Relaxed structures: BaFe2C2

Biaxial strain was applied to BaFe2C2 in the (001) plane. Positive strain is tensile. Indices refer to the conventional cell of the ordered crystal (I4/mmm). The atoms and the rest of the lattice relaxed, so that the only stress is the imposed one.

BaFe2C2 (I4/mmm), relaxed in SOGGA (VASP):
{"group": "I4/mmm", "cell": {"a": 3.482, "c": 10.995}, "sites": [["Ba", "2a", 0, 0, 0], ["C", "4e", 0, 0, 0.3181], ["Fe", "4d", 0, 0.5, 0.25]]}

BaFe2C2 (I4/mmm), -3% biaxial strain in the (001) plane, relaxed in r2SCAN (our DFT code):
{"group": "I4/mmm", "cell": {"a": 3.398, "c": 11.488}, "sites": [["Ba", "2a", 0, 0, 0], ["C", "4e", 0, 0, 0.3211], ["Fe", "4d", 0, 0.5, 0.25]]}

BaFe2C2 (I4/mmm), -3% biaxial strain in the (001) plane, relaxed in PBEsol (our DFT code):
{"group": "I4/mmm", "cell": {"a": 3.382, "c": 11.326}, "sites": [["Ba", "2a", 0, 0, 0], ["C", "4e", 0, 0, 0.3225], ["Fe", "4d", 0, 0.5, 0.25]]}

BaFe2C2 (I4/mmm), -3% biaxial strain in the (001) plane, relaxed in SOGGA (VASP):
{"group": "I4/mmm", "cell": {"a": 3.378, "c": 11.262}, "sites": [["Ba", "2a", 0, 0, 0], ["C", "4e", 0, 0, 0.3237], ["Fe", "4d", 0, 0.5, 0.25]]}

BaFe2C2 (I4/mmm), -3% biaxial strain in the (001) plane, relaxed in HSE06 (our DFT code):
{"group": "I4/mmm", "cell": {"a": 3.424, "c": 11.164}, "sites": [["Ba", "2a", 0, 0, 0], ["C", "4e", 0, 0, 0.3139], ["Fe", "4d", 0, 0.5, 0.25]]}

BaFe2C2 (I4/mmm), -1.5% biaxial strain in the (001) plane, relaxed in r2SCAN (our DFT code):
{"group": "I4/mmm", "cell": {"a": 3.45, "c": 11.362}, "sites": [["Ba", "2a", 0, 0, 0], ["C", "4e", 0, 0, 0.3184], ["Fe", "4d", 0, 0.5, 0.25]]}

BaFe2C2 (I4/mmm), -1.5% biaxial strain in the (001) plane, relaxed in PBEsol (our DFT code):
{"group": "I4/mmm", "cell": {"a": 3.434, "c": 11.192}, "sites": [["Ba", "2a", 0, 0, 0], ["C", "4e", 0, 0, 0.3195], ["Fe", "4d", 0, 0.5, 0.25]]}

BaFe2C2 (I4/mmm), -1.5% biaxial strain in the (001) plane, relaxed in SOGGA (VASP):
{"group": "I4/mmm", "cell": {"a": 3.43, "c": 11.124}, "sites": [["Ba", "2a", 0, 0, 0], ["C", "4e", 0, 0, 0.3206], ["Fe", "4d", 0, 0.5, 0.25]]}

BaFe2C2 (I4/mmm), -1.5% biaxial strain in the (001) plane, relaxed in HSE06 (our DFT code):
{"group": "I4/mmm", "cell": {"a": 3.477, "c": 11.039}, "sites": [["Ba", "2a", 0, 0, 0], ["C", "4e", 0, 0, 0.3111], ["Fe", "4d", 0, 0.5, 0.25]]}

BaFe2C2 (I4/mmm), +1.5% biaxial strain in the (001) plane, relaxed in r2SCAN (our DFT code):
{"group": "I4/mmm", "cell": {"a": 3.555, "c": 11.125}, "sites": [["Ba", "2a", 0, 0, 0], ["C", "4e", 0, 0, 0.3139], ["Fe", "4d", 0, 0.5, 0.25]]}

BaFe2C2 (I4/mmm), +1.5% biaxial strain in the (001) plane, relaxed in PBEsol (our DFT code):
{"group": "I4/mmm", "cell": {"a": 3.539, "c": 10.957}, "sites": [["Ba", "2a", 0, 0, 0], ["C", "4e", 0, 0, 0.315], ["Fe", "4d", 0, 0.5, 0.25]]}

BaFe2C2 (I4/mmm), +1.5% biaxial strain in the (001) plane, relaxed in SOGGA (VASP):
{"group": "I4/mmm", "cell": {"a": 3.535, "c": 10.881}, "sites": [["Ba", "2a", 0, 0, 0], ["C", "4e", 0, 0, 0.316], ["Fe", "4d", 0, 0.5, 0.25]]}

BaFe2C2 (I4/mmm), +1.5% biaxial strain in the (001) plane, relaxed in LDA (GPAW):
{"group": "I4/mmm", "cell": {"a": 3.517, "c": 10.93}, "sites": [["Ba", "2a", 0, 0, 0], ["C", "4e", 0, 0, 0.3155], ["Fe", "4d", 0, 0.5, 0.25]]}

BaFe2C2 (I4/mmm), +1.5% biaxial strain in the (001) plane, relaxed in HSE06 (our DFT code):
{"group": "I4/mmm", "cell": {"a": 3.583, "c": 10.873}, "sites": [["Ba", "2a", 0, 0, 0], ["C", "4e", 0, 0, 0.3074], ["Fe", "4d", 0, 0.5, 0.25]]}

BaFe2C2 (I4/mmm), +3% biaxial strain in the (001) plane, relaxed in r2SCAN (our DFT code):
{"group": "I4/mmm", "cell": {"a": 3.608, "c": 11.02}, "sites": [["Ba", "2a", 0, 0, 0], ["C", "4e", 0, 0, 0.312], ["Fe", "4d", 0, 0.5, 0.25]]}

BaFe2C2 (I4/mmm), +3% biaxial strain in the (001) plane, relaxed in PBEsol (our DFT code):
{"group": "I4/mmm", "cell": {"a": 3.591, "c": 10.855}, "sites": [["Ba", "2a", 0, 0, 0], ["C", "4e", 0, 0, 0.3132], ["Fe", "4d", 0, 0.5, 0.25]]}

BaFe2C2 (I4/mmm), +3% biaxial strain in the (001) plane, relaxed in SOGGA (VASP):
{"group": "I4/mmm", "cell": {"a": 3.587, "c": 10.777}, "sites": [["Ba", "2a", 0, 0, 0], ["C", "4e", 0, 0, 0.3142], ["Fe", "4d", 0, 0.5, 0.25]]}

BaFe2C2 (I4/mmm), +3% biaxial strain in the (001) plane, relaxed in LDA (GPAW):
{"group": "I4/mmm", "cell": {"a": 3.569, "c": 10.825}, "sites": [["Ba", "2a", 0, 0, 0], ["C", "4e", 0, 0, 0.3136], ["Fe", "4d", 0, 0.5, 0.25]]}

BaFe2C2 (I4/mmm), +3% biaxial strain in the (001) plane, relaxed in HSE06 (our DFT code):
{"group": "I4/mmm", "cell": {"a": 3.636, "c": 10.806}, "sites": [["Ba", "2a", 0, 0, 0], ["C", "4e", 0, 0, 0.3058], ["Fe", "4d", 0, 0.5, 0.25]]}

BaFe2C2 (I4/mmm), +3% biaxial strain in the (001) plane, other dimensions held, relaxed in r2SCAN (our DFT code):
{"group": "I4/mmm", "cell": {"a": 3.608, "c": 11.24}, "sites": [["Ba", "2a", 0, 0, 0], ["C", "4e", 0, 0, 0.3111], ["Fe", "4d", 0, 0.5, 0.25]]}

BaFe2C2 (I4/mmm), +3% biaxial strain in the (001) plane, other dimensions held, relaxed in PBEsol (our DFT code):
{"group": "I4/mmm", "cell": {"a": 3.591, "c": 11.069}, "sites": [["Ba", "2a", 0, 0, 0], ["C", "4e", 0, 0, 0.3122], ["Fe", "4d", 0, 0.5, 0.25]]}

BaFe2C2 (I4/mmm), +3% biaxial strain in the (001) plane, other dimensions held, relaxed in SOGGA (VASP):
{"group": "I4/mmm", "cell": {"a": 3.587, "c": 10.996}, "sites": [["Ba", "2a", 0, 0, 0], ["C", "4e", 0, 0, 0.3132], ["Fe", "4d", 0, 0.5, 0.25]]}

BaFe2C2 (I4/mmm), +3% biaxial strain in the (001) plane, other dimensions held, relaxed in LDA (GPAW):
{"group": "I4/mmm", "cell": {"a": 3.569, "c": 11.048}, "sites": [["Ba", "2a", 0, 0, 0], ["C", "4e", 0, 0, 0.3126], ["Fe", "4d", 0, 0.5, 0.25]]}

BaFe2C2 (I4/mmm), +3% biaxial strain in the (001) plane, other dimensions held, relaxed in HSE06 (our DFT code):
{"group": "I4/mmm", "cell": {"a": 3.636, "c": 10.946}, "sites": [["Ba", "2a", 0, 0, 0], ["C", "4e", 0, 0, 0.3051], ["Fe", "4d", 0, 0.5, 0.25]]}
